Relaxed structures: Fm-3m Pb(100) on P21 HfZrO4(001) [ferroelectric hafnia (100)]

2 cells of Pb(100) on 1 of HfZrO4(001), with [010] along [100]; the film is strained by +2.0% and +1.6% in the plane and −3.1% along its normal. The learned potential PET-MAD placed the film on the substrate, for up to three pairs of terminations. DFT then relaxed up to 6 Å on each side of the interface, with the rest of the substrate held and the rest of the film rigid, and the same atoms of each slab alone.

The interface (Hf8O32Pb10Zr8), relaxed in r2SCAN+rVV10:
58
Lattice="5.0394 0 0 0 5.0603 0 0 0 46.08" pbc="T T F"
O 5.006 1.251 6.689
O 2.551 3.938 6.863
Zr 3.819 2.526 7.646
Zr 1.22 0.051 7.797
O 2.286 1.614 8.499
O 4.958 3.786 8.77
O 4.916 1.265 9.293
O 2.312 4.186 9.617
Hf 1.201 2.529 10.224
Hf 3.86 0.02 10.542
O 2.828 1.747 11.118
O 0.189 3.791 11.527
O 0.182 1.266 11.844
O 2.894 4.362 12.33
Zr 3.859 2.51 12.861
Zr 1.175 5.04 13.191
O 2.14 1.832 13.721
O 4.842 3.784 14.264
O 4.833 1.252 14.434
O 2.173 4.335 14.96
Hf 1.164 2.516 15.482
Hf 3.871 5.046 15.817
O 2.862 1.805 16.339
O 0.202 3.782 16.864
O 0.193 1.254 17.034
O 2.895 4.362 17.577
Zr 3.86 2.51 18.108
Zr 1.176 5.04 18.438
O 2.141 1.832 18.968
O 4.843 3.784 19.511
O 4.834 1.252 19.681
O 2.174 4.335 20.206
Hf 1.165 2.516 20.728
Hf 3.872 5.046 21.064
O 2.863 1.805 21.586
O 0.195 3.785 22.068
O 0.169 1.246 22.367
O 2.871 4.307 22.811
Zr 3.838 2.524 23.389
Zr 1.195 5.022 23.685
O 2.215 1.7 24.262
O 4.942 3.741 24.642
O 4.905 1.184 25.182
O 2.326 4.105 25.445
Hf 1.216 2.525 26.065
Hf 3.833 4.988 26.342
O 2.525 1.354 26.993
O 5.003 3.621 27.211
Pb 2.822 1.606 29.852
Pb 0.228 4.313 29.884
Pb 0.226 1.741 32.199
Pb 2.804 4.311 32.214
Pb 2.749 1.647 34.707
Pb 0.229 4.178 34.707
Pb 0.23 1.649 37.2
Pb 2.75 4.179 37.2
Pb 2.754 1.646 39.497
Pb 0.234 4.176 39.497

The strained slab of Fm-3m Pb(100) alone (Pb10), relaxed in r2SCAN+rVV10:
10
Lattice="5.0394 0 0 0 5.0603 0 0 0 23.04" pbc="T T F"
Pb 2.675 1.565 6.693
Pb 0.155 4.095 6.693
Pb 0.149 1.576 8.941
Pb 2.669 4.106 8.941
Pb 2.674 1.562 11.513
Pb 0.154 4.092 11.513
Pb 0.156 1.564 14.005
Pb 2.675 4.094 14.005
Pb 2.679 1.56 16.303
Pb 0.159 4.091 16.303

The interface (Hf8O32Pb10Zr8), relaxed in r2SCAN+rVV10:
58
Lattice="5.0394 0 0 0 5.0603 0 0 0 46.08" pbc="T T F"
O 0.007 1.216 6.928
O 2.485 3.902 7.118
Hf 1.207 2.496 7.857
Hf 3.809 0.032 8.04
O 2.71 1.572 8.724
O 0.101 3.769 8.965
O 0.096 1.246 9.511
O 2.776 4.206 9.852
Zr 3.832 2.51 10.468
Zr 1.189 0.005 10.759
O 2.172 1.769 11.349
O 4.861 3.786 11.782
O 4.843 1.26 12.087
O 2.172 4.335 12.565
Hf 1.163 2.516 13.087
Hf 3.87 5.046 13.423
O 2.861 1.805 13.945
O 0.201 3.782 14.47
O 0.192 1.254 14.64
O 2.894 4.362 15.183
Zr 3.859 2.51 15.713
Zr 1.175 5.04 16.043
O 2.14 1.832 16.574
O 4.842 3.784 17.117
O 4.833 1.252 17.287
O 2.173 4.335 17.812
Hf 1.164 2.516 18.334
Hf 3.871 5.046 18.669
O 2.862 1.805 19.191
O 0.202 3.782 19.717
O 0.193 1.254 19.887
O 2.895 4.362 20.429
Zr 3.86 2.51 20.96
Zr 1.176 5.04 21.29
O 2.141 1.832 21.821
O 4.85 3.791 22.313
O 4.852 1.251 22.613
O 2.198 4.293 23.043
Hf 1.18 2.538 23.604
Hf 3.844 5.048 23.929
O 2.774 1.7 24.498
O 0.136 3.783 24.868
O 0.11 1.232 25.358
O 2.777 4.184 25.666
Zr 3.823 2.562 26.308
Zr 1.208 5.033 26.537
O 2.465 1.451 27.244
O 0.027 3.715 27.47
Pb 0.472 1.74 29.558
Pb 2.969 4.303 29.628
Pb 2.974 1.747 31.812
Pb 0.444 4.29 31.825
Pb 0.559 1.832 34.349
Pb 3.079 4.362 34.349
Pb 3.08 1.833 36.841
Pb 0.561 4.364 36.841
Pb 0.564 1.83 39.139
Pb 3.084 4.36 39.139
